Relaxed structures from a DFT study of an N vacancy near the interface of Si4O5N2 on Si(001)

They can include metastable forms and reference structures, such as a clean host or a free molecule. Learned potentials proposed many of the starting structures, and made any amorphous part.

A periodic cell (H6N21O54Si154, charge -1), relaxed in HSE06:
235
Lattice="11.5491 0 0 0 11.5491 0 -0.5436 -0.5228 28.8671" pbc="T T T"
O 10.827 7.262 0.174
O 0.358 11.34 0.33
O 3.256 11.302 0.378
Si 9.211 3.822 0.548
Si 10.264 11.404 0.492
O 5.047 6.039 0.609
Si 2.105 3.566 0.687
Si 4.488 7.554 0.689
Si 4.898 11.263 0.662
Si 5.055 3.285 0.811
Si 9.405 7.444 1.039
Si 2.202 7.576 1.089
Si 1.798 11.342 1.161
Si 9.524 1.776 1.808
O 5.525 8.075 1.832
Si 5.394 5.226 2.031
Si 9.532 9.575 1.984
Si 5.433 1.477 2.141
Si 1.756 5.508 2.083
Si 9.346 5.486 2.225
Si 1.806 1.821 2.262
Si 5.514 9.658 2.302
Si 1.781 9.422 2.431
Si 7.551 1.704 3.262
Si 11.317 1.84 3.422
Si 7.348 5.562 3.407
Si 7.596 9.629 3.405
Si 3.62 5.544 3.543
Si 11.361 5.529 3.454
Si 11.305 9.442 3.549
Si 3.669 1.707 3.657
Si 3.676 9.551 3.761
Si 7.483 3.62 4.745
Si 7.489 7.571 4.701
Si 7.57 -0.084 4.825
Si 11.342 7.472 4.827
Si 11.35 11.435 4.803
Si 3.696 3.663 4.943
Si 11.362 3.672 4.882
Si 3.693 7.497 4.893
Si 3.641 11.429 5.075
Si 9.4 7.495 6.14
Si 5.646 3.634 6.239
Si 9.405 3.667 6.181
Si 1.732 7.507 6.196
Si 5.644 7.523 6.192
Si 5.661 11.399 6.239
Si 9.47 11.421 6.203
Si 1.742 3.652 6.254
Si 1.665 11.41 6.266
Si 9.437 5.599 7.549
Si 1.728 9.446 7.542
Si 9.465 9.444 7.503
Si 1.743 1.748 7.631
Si 5.648 1.729 7.622
Si 9.467 1.759 7.591
Si 1.762 5.601 7.586
Si 5.668 5.596 7.562
Si 5.638 9.447 7.558
Si 3.701 1.711 8.944
Si -0.169 5.601 8.932
Si 3.721 5.601 8.922
Si -0.168 9.447 8.903
Si 7.572 9.445 8.9
Si 3.674 9.459 8.878
Si -0.161 1.74 8.975
Si 7.564 1.712 8.973
Si 7.56 5.597 8.955
Si 3.724 3.646 10.266
Si -0.127 3.665 10.296
Si 7.57 3.651 10.28
Si -0.123 7.555 10.279
Si 3.703 7.562 10.264
Si 7.585 7.55 10.279
Si -0.127 11.338 10.32
Si 3.704 11.331 10.307
Si 7.58 11.318 10.326
Si 1.818 3.623 11.644
Si 9.493 3.617 11.616
Si 5.649 3.659 11.622
Si 5.644 7.634 11.601
Si 9.519 7.569 11.63
Si 1.799 7.518 11.672
Si 1.807 11.31 11.711
Si 5.633 11.314 11.667
Si 9.515 11.32 11.694
Si 9.566 5.585 12.847
Si 5.608 5.676 12.832
Si 1.813 1.705 13.049
Si 5.669 1.708 12.967
Si 9.518 1.712 13.018
Si 1.822 5.546 12.98
Si 1.867 9.397 13.129
Si 9.541 9.424 13.111
Si 5.67 9.458 13.146
Si 7.591 5.764 14.021
Si -0.14 5.393 14.275
Si 3.784 5.648 14.295
Si -0.13 1.632 14.411
Si 3.794 1.714 14.356
Si 7.577 1.73 14.351
Si -0.072 9.275 14.479
Si 7.638 9.586 14.525
Si 3.777 9.34 14.594
Si 7.484 3.863 15.287
Si 3.813 3.711 15.596
Si 7.609 7.501 15.598
Si -0.006 7.22 15.68
Si 3.851 -0.155 15.785
Si -0.155 3.533 15.796
Si -0.085 11.238 15.783
Si 7.742 0.001 16.008
Si 3.704 7.335 15.979
H 1.781 1.667 16.788
Si 9.215 3.862 16.778
Si 1.915 4.255 16.825
Si 5.748 4.429 16.758
Si 9.549 7.02 16.823
Si 1.853 0.185 16.94
Si 5.831 6.785 16.927
Si 5.717 0.007 17.264
Si 1.692 6.682 17.277
Si 9.798 -0.012 17.439
N 9.385 5.391 17.542
O 8.43 2.727 17.746
O 1.519 8.284 17.974
O 2.333 3.457 18.232
O 5.562 10.184 18.191
O 6.176 3.964 18.313
N 5.8 1.378 18.39
N 9.775 7.65 18.437
O 9.512 10.277 18.416
O 10.382 1.133 18.497
O 6.361 7.019 18.474
Si 7.036 2.615 18.576
Si 9.716 6.058 19.078
Si 1.977 0.082 19.275
Si 9.442 8.998 19.396
N 3.699 0 19.516
Si 1.956 8.628 19.482
O 3.576 8.812 19.451
Si 4.579 10.061 19.492
Si 1.144 5.895 19.629
Si 4.699 1.384 19.751
Si 2.159 3.082 19.794
O 11.079 5.582 19.784
N 1.182 1.596 19.865
Si 7.148 7.182 19.876
Si 11.013 1.403 19.989
N 7.862 8.763 20.027
N 1.323 10.17 20
O 7.525 2.34 20.084
N 8.459 6.05 20.227
O 1.692 4.525 20.429
O 1.551 7.324 20.409
N 3.634 2.557 20.516
O 10.48 9.133 20.676
O 5.5 9.85 20.802
O 10.764 0.101 20.903
O 10.271 2.558 20.859
H 6.096 7.046 20.888
O 7.703 -0.248 20.969
Si 7.089 9.812 21.111
Si 0.016 10.273 21.102
N 5.483 1.211 21.332
Si 7.163 1.262 21.259
Si 8.916 5.836 21.858
H 3 0.495 21.983
Si 3.953 1.611 22.012
Si 9.415 2.754 22.24
O 8.949 4.283 22.253
O 10.32 6.544 22.352
O 8.08 1.838 22.453
O 7.296 9.233 22.628
O 0.578 10.319 22.63
O 7.709 6.537 22.678
O 5.43 7.554 23.396
Si 7.03 7.819 23.363
O 10.284 2.401 23.549
O 3.926 2.001 23.602
H 1.369 5.803 23.623
Si 10.722 6.59 23.937
Si 0.967 10.801 24.14
N 0.65 5.757 24.337
O 2.462 -0.117 24.358
H 6.947 4.409 24.395
O 3.064 8.047 24.413
O 0.005 0.437 24.642
O 9.541 5.696 24.617
Si 4.563 7.547 24.751
Si 3.517 1.021 24.873
Si 10.484 1.598 24.927
N 7.639 7.764 24.973
N 0.738 9.357 25.055
N 7 4.944 25.249
Si 10.745 8.615 25.266
O 4.842 0.268 25.424
O 4.513 6.051 25.405
Si 8.21 6.134 25.405
O 9.667 9.828 25.419
O 9.174 0.866 25.556
Si 2.05 8.454 25.627
N 5.222 8.666 25.875
O 11 2.682 26
Si 1.2 5.581 25.976
O 2.958 1.954 26.077
Si 6.905 8.857 26.099
N 7.185 10.565 26.068
Si 5.617 5.166 26.221
Si 8.841 10.977 26.227
O 2.31 4.441 26.334
O 1.785 7.042 26.387
Si 5.842 -0.058 26.669
O 10.804 7.863 26.718
O 2.793 9.419 26.683
N 4.969 3.695 26.813
Si 3.273 3.291 26.974
N -0.149 5.217 26.985
N 8.713 6.201 27.021
Si 4.29 9.159 27.212
O 6.39 1.33 27.302
Si -0.514 3.572 27.335
Si 10.33 6.486 27.438
O 6.165 6.058 27.475
O 7.29 8.408 27.619
O 9.206 10.983 27.819
Si 5.948 2.765 27.943
N 4.988 10.581 27.897
Si 7.487 6.832 28.026
O 9.685 3.527 28.185
O 0.54 2.856 28.313
O 4.22 7.957 28.274
O 7.268 3.447 28.581
H 1.111 7.276 28.612
N 3.058 2.986 28.696

A periodic cell (H6N21O54Si154, charge -1), relaxed in HSE06:
235
Lattice="11.5491 0 0 0 11.5491 0 -0.5436 -0.5228 28.8671" pbc="T T T"
O 10.821 7.293 0.094
O 0.338 11.376 0.334
O 3.233 11.33 0.37
Si 9.187 3.829 0.514
Si 10.245 11.438 0.521
O 5.053 6.05 0.62
Si 2.078 3.611 0.718
Si 4.494 7.564 0.699
Si 4.872 11.267 0.659
Si 5.007 3.307 0.807
Si 9.415 7.466 0.991
Si 2.201 7.606 1.057
Si 1.78 11.376 1.162
Si 9.511 1.81 1.819
O 5.499 8.085 1.869
Si 5.388 5.238 2.041
Si 9.528 9.588 1.975
Si 5.411 1.494 2.13
Si 1.758 5.559 2.096
Si 9.36 5.513 2.186
Si 1.796 1.851 2.273
Si 5.497 9.677 2.309
Si 1.772 9.446 2.415
Si 7.532 1.737 3.257
Si 11.307 1.876 3.429
Si 7.362 5.592 3.386
Si 7.59 9.654 3.397
Si 11.355 5.571 3.45
Si 11.3 9.469 3.544
Si 3.621 5.589 3.553
Si 3.661 1.737 3.662
Si 3.658 9.584 3.761
Si 7.484 3.659 4.734
Si 7.488 7.601 4.696
Si 7.564 -0.054 4.816
Si 11.344 -0.084 4.8
Si 11.335 7.51 4.834
Si 3.689 3.701 4.938
Si 11.362 3.715 4.878
Si 3.69 7.539 4.907
Si 3.63 -0.089 5.078
Si 9.393 7.542 6.148
Si 5.656 -0.114 6.234
Si 9.463 -0.09 6.198
Si 5.643 3.684 6.225
Si 9.404 3.712 6.171
Si 1.727 7.548 6.207
Si 5.647 7.569 6.198
Si 1.657 -0.101 6.271
Si 1.739 3.695 6.252
Si 9.434 5.639 7.548
Si 9.456 9.494 7.516
Si 1.741 1.793 7.628
Si 5.643 1.779 7.601
Si 9.472 1.807 7.574
Si 1.761 5.64 7.591
Si 5.667 5.636 7.56
Si 1.724 9.49 7.555
Si 5.643 9.495 7.57
Si 3.706 1.764 8.935
Si 7.563 1.776 8.939
Si 3.724 5.642 8.925
Si 11.377 5.643 8.934
Si 3.676 9.509 8.889
Si 7.569 9.511 8.927
Si 11.375 9.501 8.917
Si -0.163 1.794 8.968
Si 7.558 5.639 8.953
Si 3.711 -0.153 10.308
Si -0.128 -0.143 10.325
Si 7.579 -0.126 10.326
Si -0.127 3.709 10.302
Si 3.732 3.689 10.274
Si 7.572 3.689 10.274
Si -0.13 7.598 10.278
Si 3.707 7.603 10.265
Si 7.581 7.591 10.278
Si 1.822 3.673 11.649
Si 5.662 3.694 11.628
Si 9.488 3.654 11.617
Si 9.512 7.606 11.629
Si 5.646 7.665 11.608
Si 1.813 -0.147 11.709
Si 5.639 -0.127 11.675
Si 9.511 -0.118 11.696
Si 1.796 7.566 11.663
Si 9.554 5.612 12.846
Si 5.622 5.698 12.844
Si 5.639 1.789 13.041
Si 1.827 5.598 12.98
Si 9.503 9.508 13.047
Si 1.829 1.782 13.09
Si 9.547 1.797 13.084
Si 1.87 9.471 13.082
Si 5.72 9.538 13.09
Si 7.599 5.771 14.054
Si -0.147 5.417 14.261
Si 3.793 5.663 14.296
Si 7.581 1.755 14.387
Si -0.113 9.419 14.366
Si -0.079 1.771 14.505
Si 3.76 1.895 14.473
Si 3.827 9.498 14.479
Si 7.653 9.602 14.527
Si 7.451 3.876 15.333
Si -0.072 7.362 15.483
Si 7.673 7.516 15.626
Si -0.092 -0.248 15.772
Si 3.855 -0.068 15.775
Si 3.624 3.885 15.825
Si 3.902 7.51 15.776
Si 7.749 -0.008 16.027
Si -0.114 3.685 15.953
Si 1.842 6.953 16.731
Si 9.192 3.843 16.81
Si 5.703 4.427 16.796
Si 5.89 6.783 16.936
Si 9.624 7.003 16.855
Si 1.853 0.116 16.96
H 1.754 1.604 16.968
Si 5.717 -0.034 17.263
Si 1.767 4.56 17.393
Si 9.808 -0.07 17.462
N 9.417 5.375 17.563
O 8.408 2.715 17.793
O 1.514 8.073 17.928
O 5.553 10.09 18.114
O 6.137 3.915 18.339
N 5.807 1.29 18.443
O 2.454 3.307 18.361
O 9.616 10.186 18.426
O 10.366 1.075 18.529
O 6.372 6.987 18.502
N 9.899 7.58 18.474
Si 7.008 2.575 18.619
Si 9.741 5.996 19.118
Si 1.996 -0.151 19.281
Si 2.001 8.351 19.433
O 3.611 8.623 19.355
Si 9.513 8.915 19.421
Si 4.598 9.895 19.428
N 3.715 -0.176 19.53
Si 1.094 5.437 19.655
Si 4.714 1.209 19.805
N 1.209 1.35 19.898
Si 2.177 2.827 19.89
O 11.02 5.463 19.943
Si 7.177 7.122 19.901
Si 11.032 1.236 20.019
N 7.918 8.689 20.001
N 1.361 9.898 19.987
O 7.494 2.304 20.134
O 1.666 6.935 20.213
N 8.483 6.001 20.256
N 3.656 2.357 20.599
O 1.561 4.161 20.631
O 10.521 8.953 20.74
O 5.534 9.692 20.726
O 7.726 -0.333 20.855
O 10.778 -0.108 20.859
O 10.317 2.385 20.918
H 6.128 7.003 20.915
Si 7.118 9.734 21.06
Si 0.075 10.096 21.114
Si 7.186 1.15 21.253
N 5.519 1.029 21.381
Si 8.962 5.711 21.895
H 3.107 0.282 22.085
Si 4.002 1.445 22.075
Si 9.398 2.639 22.247
O 8.811 4.126 22.168
O 8.129 1.642 22.464
O 7.314 9.197 22.592
O 0.686 10.264 22.611
O 7.761 6.505 22.685
Si 7.058 7.791 23.348
O 5.45 7.532 23.383
H 1.267 5.425 23.473
O 3.932 1.958 23.624
O 10.245 2.454 23.601
Si 10.584 6.218 23.606
O 10.485 7.833 23.923
Si 0.974 10.799 24.126
N 0.542 5.525 24.174
O 2.444 -0.113 24.404
H 6.876 4.393 24.386
O 3.072 8.098 24.368
O -0.05 0.416 24.537
O 9.486 5.559 24.622
Si 4.56 7.567 24.723
Si 3.508 1.009 24.908
Si 10.484 1.593 24.935
N 7.636 7.754 24.966
N 0.735 9.405 25.093
N 6.928 4.951 25.224
Si 10.73 8.729 25.258
O 4.829 0.249 25.438
O 4.461 6.083 25.405
Si 8.174 6.102 25.377
O 9.648 9.899 25.466
O 9.165 0.911 25.597
Si 2.028 8.43 25.579
Si 1.101 5.495 25.834
N 5.221 8.679 25.856
O -0.456 2.61 26.023
O 2.946 1.935 26.108
Si 6.907 8.863 26.08
N 7.17 10.581 26.082
Si 5.565 5.186 26.211
O 1.671 6.974 26.186
O 2.248 4.405 26.262
Si 8.809 11.029 26.268
O 10.737 7.81 26.58
Si 5.821 -0.059 26.688
O 2.769 9.303 26.715
N 4.922 3.715 26.809
N -0.204 5.181 26.917
Si 3.227 3.305 26.964
N 8.669 6.166 26.996
Si 4.291 9.133 27.207
O 6.347 1.342 27.317
Si 11.002 3.549 27.325
Si 10.291 6.463 27.362
O 6.132 6.068 27.463
O 7.289 8.409 27.598
Si 5.901 2.785 27.944
N 4.958 10.571 27.896
O 9.161 11.032 27.859
Si 7.465 6.829 28.002
O 9.6 3.468 28.088
O 4.277 7.945 28.285
O 0.459 2.906 28.397
O 7.211 3.465 28.608
H 1.128 7.276 28.564
N 3.008 3.029 28.693

A periodic cell (H12N43O108Si308, charge +1), relaxed in HSE06:
471
Lattice="11.5491 11.5491 0 -11.5491 11.5491 0 -0.5436 -0.5228 28.8671" pbc="T T T"
O -0.63 7.272 0.158
O -0.608 18.819 0.177
O -8.256 11.305 0.329
O 0.394 11.348 0.329
O 3.305 11.314 0.339
O -11.166 11.35 0.33
Si -1.246 11.406 0.53
Si 10.293 11.422 0.542
Si 2.225 3.569 0.641
Si -2.246 3.825 0.567
O 5.197 6.03 0.603
Si -6.615 11.238 0.619
Si 4.945 11.244 0.635
Si -2.246 15.365 0.6
O 5.175 17.574 0.617
Si -6.956 7.529 0.682
Si 4.595 7.529 0.669
Si 2.201 15.1 0.662
Si -6.343 14.847 0.815
Si 5.179 14.848 0.82
Si -2.071 7.436 0.997
Si 2.292 7.578 1.034
Si -2.068 18.977 0.986
Si 2.291 19.125 1.031
Si -9.708 11.348 1.133
Si 1.85 11.344 1.137
Si -1.98 13.322 1.841
Si 9.565 13.34 1.841
O -5.982 8.072 1.866
O 5.562 8.074 1.858
Si 1.808 5.517 2.034
Si -1.99 9.563 1.975
Si 9.548 9.561 1.967
Si -6.062 16.786 2.049
Si 1.796 17.066 2.034
Si -6.065 13.008 2.117
Si 5.482 13.014 2.127
Si 5.475 16.78 2.059
Si -2.165 5.506 2.224
Si -9.693 13.383 2.226
Si 1.851 13.37 2.246
Si -2.177 17.06 2.237
Si -6.014 9.665 2.298
Si 5.534 9.662 2.304
Si 1.824 9.414 2.392
Si 1.816 20.964 2.385
Si -3.971 13.263 3.267
Si 7.579 13.271 3.27
Si -0.178 1.864 3.416
Si -4.148 5.596 3.428
Si -0.141 5.552 3.429
Si -3.93 9.648 3.398
Si 7.617 9.646 3.4
Si -0.183 13.404 3.426
Si -0.147 17.105 3.434
Si -4.155 17.151 3.438
Si 3.659 5.557 3.512
Si -0.204 9.446 3.525
Si 3.648 17.105 3.517
Si -0.212 20.993 3.519
Si -7.842 13.271 3.629
Si 3.708 13.27 3.641
Si -7.862 9.563 3.745
Si 3.691 9.563 3.754
Si -4.048 7.605 4.71
Si 7.499 7.609 4.719
Si -4.051 15.19 4.743
Si 7.5 15.194 4.746
Si -0.19 7.489 4.819
Si -0.18 11.442 4.791
Si 11.368 11.445 4.78
Si -3.966 11.48 4.825
Si 7.583 11.482 4.822
Si -0.193 19.042 4.821
Si -0.165 3.702 4.867
Si 3.702 7.508 4.882
Si -7.843 15.231 4.919
Si -0.169 15.25 4.868
Si 3.702 15.231 4.925
Si 3.698 19.06 4.88
Si -7.905 11.448 5.052
Si 3.646 11.446 5.062
Si -2.14 7.528 6.14
Si -2.141 19.079 6.144
Si -2.131 3.696 6.168
Si 1.753 3.682 6.24
Si 1.738 7.529 6.191
Si -5.908 7.553 6.188
Si 5.641 7.554 6.194
Si -5.891 11.423 6.225
Si -2.07 11.441 6.195
Si 5.662 11.424 6.229
Si 9.481 11.444 6.191
Si -5.903 15.218 6.222
Si -2.134 15.245 6.169
Si 1.749 15.23 6.243
Si 5.646 15.22 6.224
Si 1.737 19.08 6.192
Si -9.88 11.433 6.253
Si 1.671 11.433 6.261
Si -2.129 5.627 7.544
Si -2.104 9.476 7.511
Si 1.712 9.472 7.538
Si 9.446 9.48 7.511
Si -2.129 17.175 7.545
Si 1.711 21.024 7.536
Si 1.724 1.778 7.613
Si -5.901 5.626 7.558
Si 1.749 5.626 7.583
Si -5.931 9.479 7.554
Si 5.619 9.481 7.559
Si -5.923 13.312 7.598
Si -2.094 13.339 7.576
Si 1.724 13.328 7.619
Si 5.626 13.314 7.599
Si 9.455 13.339 7.575
Si -5.9 17.173 7.558
Si 1.746 17.176 7.583
Si -0.194 5.632 8.926
Si 3.7 5.633 8.919
Si -7.9 9.496 8.871
Si -4.011 9.488 8.911
Si -0.191 9.487 8.902
Si 3.65 9.497 8.874
Si 7.541 9.491 8.912
Si -7.87 13.3 8.922
Si -4.012 13.307 8.947
Si 3.68 13.302 8.925
Si 7.537 13.308 8.947
Si -0.195 17.181 8.928
Si 3.698 17.182 8.919
Si -0.19 21.036 8.903
Si -0.185 1.779 8.959
Si -4.015 5.631 8.951
Si -0.185 13.33 8.962
Si -4.015 17.179 8.952
Si -0.176 -0.161 10.313
Si -4.029 3.684 10.277
Si -0.175 3.697 10.292
Si -7.891 7.598 10.255
Si -4.02 7.582 10.283
Si -0.175 7.59 10.27
Si 3.66 7.598 10.255
Si 7.532 7.584 10.281
Si -7.89 11.381 10.286
Si -4.026 11.388 10.322
Si -0.175 11.389 10.312
Si 3.66 11.381 10.287
Si 7.524 11.39 10.324
Si -7.864 15.226 10.26
Si -4.025 15.231 10.277
Si -0.175 15.247 10.296
Si 3.683 15.228 10.264
Si -0.175 19.139 10.272
Si -2.112 3.649 11.613
Si 1.771 3.661 11.63
Si -2.087 7.612 11.625
Si -5.971 7.661 11.61
Si 5.583 7.665 11.609
Si -5.95 15.234 11.626
Si -2.111 15.198 11.62
Si 1.77 15.213 11.637
Si 5.596 15.237 11.63
Si -2.087 19.16 11.629
Si 1.745 7.564 11.65
Si -9.788 11.379 11.686
Si -5.985 11.39 11.663
Si -2.094 11.397 11.682
Si 1.762 11.382 11.685
Si 5.566 11.391 11.666
Si 9.456 11.396 11.684
Si 1.745 19.112 11.653
Si -2.068 5.619 12.834
Si -6.019 5.697 12.849
Si 5.538 5.696 12.839
Si -2.064 17.169 12.842
Si 1.752 5.591 12.953
Si -5.986 13.311 13.016
Si 5.561 13.312 13.018
Si 1.754 17.142 12.964
Si -2.107 1.767 13.051
Si 1.746 1.759 13.053
Si -9.751 9.463 13.079
Si -5.938 9.525 13.111
Si -2.101 9.499 13.074
Si 1.799 9.467 13.076
Si 5.616 9.526 13.115
Si 9.445 9.496 13.078
Si -2.109 13.313 13.055
Si 1.745 13.309 13.056
Si -4.035 5.78 14.027
Si -4.034 17.325 14.032
Si -0.214 5.447 14.241
Si 3.692 5.674 14.293
Si -0.212 16.999 14.256
Si 3.686 17.225 14.316
Si -0.185 1.72 14.431
Si -0.153 9.426 14.398
Si -4.072 13.277 14.382
Si -0.185 13.262 14.434
Si 7.48 13.282 14.377
Si -7.879 13.365 14.431
Si 3.668 13.367 14.436
Si -0.155 20.973 14.4
Si -7.843 9.461 14.525
Si 3.707 9.466 14.523
Si -3.996 9.627 14.51
Si 7.554 9.625 14.522
Si -4.225 3.87 15.275
Si -4.224 15.415 15.283
Si -0.126 7.368 15.525
Si -0.118 18.922 15.546
Si -4.019 7.547 15.576
Si -4.018 19.087 15.588
Si 3.596 3.814 15.734
Si -0.273 3.624 15.824
Si -11.741 11.326 15.797
Si -0.191 11.323 15.808
Si -7.824 11.453 15.811
Si 3.724 11.457 15.817
Si -0.272 15.164 15.829
Si 3.598 15.357 15.756
Si -7.814 7.477 15.878
Si 3.726 7.472 15.851
Si -3.942 11.533 16.057
Si 7.609 11.546 16.057
Si -2.491 3.87 16.74
Si -2.489 15.399 16.75
Si -2.067 7.084 16.765
Si -5.941 15.993 16.784
Si 5.615 16.008 16.783
Si -2.061 18.617 16.776
Si -5.763 6.806 16.942
Si 5.762 6.796 16.924
Si 1.686 6.882 16.92
Si 1.694 18.411 16.938
Si -9.811 11.743 17.013
Si 1.737 11.754 17.023
H -9.829 13.242 17.019
H 1.724 13.256 17.031
Si 1.691 4.377 17.053
Si 1.686 15.92 17.07
Si -5.988 11.5 17.315
Si 5.563 11.534 17.315
N -2.259 5.434 17.411
N -2.243 16.96 17.44
Si -1.882 11.513 17.469
Si 9.671 11.52 17.46
O -3.266 2.767 17.762
O -3.266 14.303 17.776
O 1.394 7.85 18.223
O -6.223 10.108 18.217
O 5.349 10.145 18.224
O -5.527 15.495 18.331
O 6.027 15.522 18.331
O 1.383 19.281 18.311
N -1.79 7.643 18.403
O 9.487 10.23 18.434
N -5.913 12.885 18.434
N 5.626 12.923 18.428
N -1.807 19.175 18.427
O -1.323 1.119 18.527
O 1.969 3.708 18.536
O -5.254 6.984 18.497
O 6.242 6.992 18.495
O -2.082 10.241 18.454
O -1.324 12.667 18.538
Si -4.67 14.144 18.599
Si 6.885 14.171 18.594
O 1.904 15.334 18.608
Si -1.851 6.019 18.942
Si -1.904 17.567 18.967
Si -9.72 11.503 19.349
Si -2.167 8.944 19.413
Si 1.831 11.511 19.359
Si -2.174 20.503 19.409
O -0.419 5.464 19.458
O -8.154 8.664 19.622
O 3.412 8.697 19.577
Si -7.137 9.941 19.572
Si 4.412 9.975 19.56
N -8.009 11.443 19.624
N 3.543 11.478 19.621
O -0.537 17.009 19.641
Si 1.808 8.386 19.683
Si 1.791 19.925 19.722
Si -7.028 12.867 19.79
Si 4.519 12.904 19.791
N 1.031 1.49 19.942
Si -4.406 7.073 19.88
Si 7.077 7.125 19.865
Si -0.694 1.324 20.026
Si 1.91 3.045 20.016
N -3.752 8.68 20.014
N 7.781 8.7 19.995
N -10.386 9.987 20.039
Si -0.699 12.863 20.035
N 1.022 13.054 19.958
N -3.06 5.939 20.124
N 1.181 10.004 20.051
O -4.167 13.882 20.11
O 7.386 13.901 20.099
Si 1.887 14.599 20.053
N -3.141 17.494 20.132
N -8.081 14.073 20.562
N 3.452 14.102 20.585
O 1.359 7.115 20.673
O -1.177 9.034 20.749
Si 0.446 5.716 20.811
O -6.138 9.717 20.819
O 5.401 9.738 20.818
O -3.998 11.261 20.836
O 7.54 11.286 20.794
O 1.277 18.677 20.785
O -1.194 20.575 20.757
O -1.41 2.489 20.899
H -5.404 6.844 20.928
H 6.11 6.91 20.945
O -0.948 11.545 20.92
O 10.589 11.539 20.891
O -1.418 14.038 20.915
Si 0.446 17.267 20.88
O 1.323 4.306 20.957
Si -4.535 9.75 21.078
Si 7.003 9.787 21.052
O 1.254 15.855 21.053
Si -0.105 10.195 21.181
Si -4.527 12.745 21.232
Si 7.029 12.773 21.224
Si -0.117 21.75 21.17
N -6.202 12.713 21.338
N 5.35 12.747 21.334
Si -2.524 5.658 21.727
Si -2.656 17.2 21.711
N -0.791 5.886 22.027
H -8.673 12.083 22.086
H 2.887 12.087 22.085
Si -7.689 13.167 22.066
Si 3.865 13.177 22.08
O -0.916 17.458 22.122
O -2.905 4.167 22.218
Si -2.301 2.677 22.265
Si -2.292 14.188 22.285
O -2.836 15.726 22.288
O 7.974 13.229 22.449
O -3.59 13.24 22.461
O -3.439 6.705 22.553
O -4.23 9.273 22.607
O 7.339 9.301 22.575
O -3.454 18.254 22.6
O -11.012 10.38 22.651
O 0.529 10.376 22.675
O 5.639 7.486 23.345
Si -4.309 7.818 23.317
Si 7.212 7.877 23.319
O -5.891 7.423 23.355
O -1.392 2.43 23.568
O -7.594 13.599 23.634
O -1.387 13.983 23.596
H 1.287 4.771 23.716
Si -0.588 6.169 23.72
O 3.951 13.587 23.654
H 0.633 15.943 23.907
Si -0.898 17.687 23.937
O -0.75 7.751 24.08
Si -10.539 10.899 24.143
O -0.793 19.285 24.147
Si 1.01 10.881 24.166
H -4.468 4.38 24.329
N 0.858 5.465 24.311
O -8.29 8.098 24.284
H -4.379 15.959 24.253
N 0.565 16.866 24.32
O -1.903 5.541 24.449
O 3.245 8.058 24.359
O -9.042 11.506 24.362
O 2.513 11.481 24.355
O 0.037 0.537 24.617
O 0.061 12.101 24.643
Si -6.822 7.507 24.672
Si 4.735 7.508 24.693
Si -1.067 1.661 24.946
N -3.716 7.747 24.922
Si -7.954 12.597 24.905
Si 3.591 12.57 24.914
N -3.706 19.34 24.895
Si -1.065 13.194 24.98
N 0.892 9.473 25.126
N -4.295 16.502 25.099
N 0.896 21.023 25.082
N -4.435 4.952 25.16
Si -3.038 17.689 25.204
O 4.719 5.997 25.314
Si -3.162 6.087 25.313
O -6.939 6.029 25.362
Si -0.633 8.747 25.358
O -6.636 11.802 25.404
O 4.915 11.786 25.412
Si -0.614 20.327 25.409
Si -9.345 8.461 25.474
O -1.749 9.905 25.471
O 9.805 9.91 25.524
Si 2.208 8.485 25.554
O -2.339 12.449 25.629
O 9.214 12.465 25.62
N -6.175 8.609 25.821
N 5.394 8.609 25.836
Si 1.292 17.02 25.911
O -0.536 2.768 25.98
Si 1.355 5.54 25.962
Si -4.495 8.82 26.041
Si 7.072 8.843 26.042
N -4.28 10.54 26.038
N 7.276 10.56 26.046
O -0.576 14.342 25.999
O 1.769 18.546 26.013
O -8.473 13.522 26.122
O 3.054 13.467 26.145
Si -5.699 16.67 26.111
Si -5.809 5.145 26.157
O 1.818 7.065 26.225
Si -2.653 10.995 26.278
Si 8.898 11.03 26.293
O 2.446 15.955 26.286
O 2.514 4.485 26.366
O -0.645 7.897 26.724
O -8.616 9.262 26.657
O 2.973 9.359 26.662
Si -5.637 11.446 26.65
Si 5.919 11.463 26.662
N -6.387 15.225 26.758
N 5.09 15.23 26.785
O -0.56 19.479 26.778
N -2.668 6.154 26.934
N -2.575 17.739 26.85
N 0.013 5.239 27.004
Si 3.399 14.829 26.991
Si -8.097 14.864 26.99
N 0.035 16.777 27.054
Si -7.108 9.065 27.176
Si 4.464 9.088 27.189
O -5.087 12.821 27.306
O 6.452 12.852 27.298
Si -0.39 3.601 27.351
O -5.241 6.021 27.41
Si -1.079 6.496 27.424
Si -0.398 15.145 27.392
O -5.155 17.547 27.368
Si -1.019 18.069 27.449
O 7.507 8.366 27.532
O -4.097 8.367 27.553
Si -3.911 6.784 27.942
N -6.486 10.519 27.866
N 5.1 10.529 27.892
O -2.33 11.003 27.867
O 9.202 11.044 27.883
Si -5.455 14.288 27.922
Si 6.066 14.309 27.928
Si -3.837 18.329 27.883
O 0.734 2.835 28.205
O -7.153 7.875 28.247
O 4.401 7.873 28.231
O 0.712 14.339 28.222
O -1.659 3.571 28.315
O -1.651 15.162 28.367
O -4.119 3.419 28.486
H 1.225 7.289 28.547
O -4.089 14.941 28.479
H 1.261 18.824 28.523
N -8.333 14.571 28.704
N 3.181 14.566 28.712
